Relaxed point defects in IrNi8Al8Si2 (R-3m)

Each is one defect in a periodic cell, named by the atoms that it adds and removes. Nearby atoms may have rearranged, and its site needn't be the most stable one. Unless it was free, the lattice is the bulk crystal's, which may come from another functional.

One interstitial He atom (Al32HeIr4Ni32Si8), relaxed in r2SCAN with the lattice free:
77
Lattice="-4.0579 -7.0286 0 0 14.0571 0 0 23.4285 -16.3359" pbc="T T T"
Si -2.077 22.229 -15.594
Si 0 25.827 -15.594
Si -1.981 29.258 -15.594
Si 0 32.8 -15.592
Ni -2.041 24.607 -14.833
Ni 0 28.114 -14.831
Ni -2.017 31.635 -14.833
Ni 0 35.129 -14.833
Al -2.025 19.912 -14.007
Al 0 23.429 -13.957
Al -2.033 26.941 -14.007
Al 0 30.462 -14.007
Ni -2.029 22.257 -13.318
Ni 0 25.771 -13.318
Ni -2.029 29.286 -13.318
Ni 0 32.8 -13.306
Al -2.029 17.572 -12.332
Al 0 21.085 -12.332
Al -2.029 24.6 -12.332
Al 0 28.114 -12.33
Ni -2.027 19.913 -11.545
Ni 0 23.429 -11.518
Ni -2.031 26.942 -11.545
Ni 0 30.459 -11.545
Al -2.027 15.228 -10.764
Al 0 18.743 -10.761
Al -2.031 22.256 -10.764
Al 0 25.773 -10.764
Ni -2.03 17.571 -9.834
Ni 0 21.087 -9.834
Ni -2.028 24.599 -9.834
Ni 0 28.114 -9.835
Al -2.029 12.885 -9.088
Al 0 16.4 -9.088
Al -2.029 19.914 -9.088
Al 0 23.429 -9.078
Ir -2.029 8.2 -8.168
Ir 0 11.714 -8.168
Ir -2.029 15.229 -8.168
Ir 0 18.743 -8.168
Al 0 14.057 -7.258
Al -2.029 10.543 -7.248
Al -2.029 17.572 -7.248
Al 0 21.085 -7.248
Ni -2.03 5.858 -6.502
Ni 0 9.371 -6.501
Ni -2.028 12.886 -6.502
Ni 0 16.399 -6.502
Al -2.027 8.201 -5.572
Al 0 11.712 -5.572
Al -2.031 15.23 -5.572
Al 0 18.743 -5.574
Ni -2.027 3.515 -4.791
Ni 0 7.027 -4.791
Ni -2.031 10.544 -4.791
Ni 0 14.057 -4.818
Al -2.029 5.857 -4.004
Al 0 9.371 -4.006
Al -2.029 12.885 -4.004
Al 0 16.4 -4.004
Ni -2.029 1.171 -3.018
Ni 0 4.686 -3.029
Ni -2.029 8.2 -3.018
Ni 0 11.714 -3.018
Al 0 14.057 -2.379
Al -2.025 3.517 -2.328
Al 0 7.024 -2.328
Al -2.033 10.545 -2.328
Ni -2.041 -1.178 -1.503
Ni 0 2.356 -1.503
Ni -2.017 5.85 -1.503
Ni 0 9.371 -1.505
Si -2.077 1.199 -0.741
Si 0 4.686 -0.744
Si -1.981 8.228 -0.741
Si 0 11.659 -0.741
He 0 0 0
